Relaxed structures: P63mc AlN(10-10) on P63/mmc BN(0001)

4 cells of AlN(10-10) on 12 of BN(0001), with [0001] along [11-20]; the film is strained by +4.8% and +0.7% in the plane and −1.7% along its normal. The learned potential PET-MAD placed the film on the substrate, for up to three pairs of terminations. DFT then relaxed up to 6 Å on each side of the interface, with the rest of the substrate held and the rest of the film rigid, and the same atoms of each slab alone.

The strained slab of P63mc AlN(10-10) alone (56 Al and 56 N atoms), relaxed in r2SCAN+rVV10:
112
Lattice="-5.0046 0 0 0 -13.0023 0 0 0 30.24" pbc="T T F"
N -3.909 -10.189 6.884
N -3.909 -6.938 6.884
N -3.909 -3.688 6.884
N -3.909 -0.437 6.884
Al -0.671 -10.189 7.039
Al -0.671 -6.938 7.039
Al -0.671 -3.688 7.039
Al -0.671 -0.437 7.039
Al -3.323 -11.814 7.559
N -1.4 -11.814 7.596
Al -3.323 -8.563 7.559
N -1.4 -8.563 7.596
Al -3.323 -5.313 7.559
N -1.4 -5.313 7.596
Al -3.323 -2.062 7.56
N -1.4 -2.062 7.596
N -3.873 -11.814 9.445
Al -0.771 -11.814 9.448
N -3.873 -8.563 9.445
Al -0.771 -8.563 9.448
N -3.873 -5.313 9.445
Al -0.771 -5.312 9.448
N -3.873 -2.062 9.445
Al -0.771 -2.062 9.448
N -1.373 -10.188 10.241
N -1.373 -6.938 10.241
N -1.373 -3.687 10.241
N -1.373 -0.437 10.241
Al -3.298 -10.189 10.254
Al -3.298 -6.938 10.254
Al -3.298 -3.687 10.254
Al -3.298 -0.437 10.254
Al -0.781 -10.188 12.049
Al -0.781 -6.938 12.049
Al -0.781 -3.687 12.049
Al -0.781 -0.436 12.049
N -3.869 -10.189 12.068
N -3.869 -6.938 12.068
N -3.869 -3.688 12.068
N -3.869 -0.437 12.068
Al -3.283 -11.814 12.909
N -1.367 -11.813 12.89
Al -3.283 -8.563 12.909
N -1.367 -8.563 12.89
Al -3.283 -5.313 12.909
N -1.367 -5.312 12.89
Al -3.283 -2.062 12.909
N -1.367 -2.062 12.89
N -3.869 -11.814 14.709
Al -0.781 -11.813 14.69
N -3.869 -8.564 14.709
Al -0.781 -8.563 14.69
N -3.869 -5.313 14.709
Al -0.781 -5.312 14.69
N -3.869 -2.062 14.709
Al -0.781 -2.062 14.69
Al -3.283 -10.189 15.55
N -1.367 -10.188 15.531
Al -3.283 -6.938 15.55
N -1.367 -6.938 15.531
Al -3.283 -3.688 15.55
N -1.367 -3.687 15.531
Al -3.283 -0.437 15.55
N -1.367 -0.436 15.531
N -3.869 -10.189 17.35
Al -0.781 -10.188 17.331
N -3.869 -6.938 17.35
Al -0.781 -6.938 17.331
N -3.869 -3.688 17.35
Al -0.781 -3.687 17.331
N -3.869 -0.437 17.35
Al -0.781 -0.436 17.331
Al -3.283 -11.814 18.191
N -1.367 -11.813 18.172
Al -3.283 -8.563 18.191
N -1.367 -8.563 18.172
Al -3.283 -5.313 18.191
N -1.367 -5.312 18.172
Al -3.283 -2.062 18.191
N -1.367 -2.062 18.172
N -3.878 -11.815 19.999
Al -0.799 -11.813 19.979
N -3.878 -8.564 19.999
Al -0.799 -8.563 19.979
N -3.878 -5.314 19.999
Al -0.799 -5.312 19.979
N -3.878 -2.063 19.999
Al -0.799 -2.062 19.979
Al -3.274 -10.19 20.785
N -1.371 -10.188 20.795
Al -3.274 -6.939 20.785
N -1.371 -6.938 20.795
Al -3.274 -3.688 20.785
N -1.371 -3.687 20.795
Al -3.274 -0.438 20.785
N -1.371 -0.436 20.795
N -3.902 -10.189 22.65
N -3.902 -6.939 22.65
N -3.902 -3.688 22.65
N -3.902 -0.438 22.65
Al -0.82 -10.189 22.675
Al -0.82 -6.939 22.675
Al -0.82 -3.688 22.675
Al -0.82 -0.438 22.675
Al -3.173 -11.815 23.2
Al -3.173 -8.564 23.2
Al -3.173 -5.314 23.2
Al -3.173 -2.063 23.2
N -1.406 -11.816 23.357
N -1.406 -8.565 23.357
N -1.406 -5.314 23.357
N -1.406 -2.064 23.357
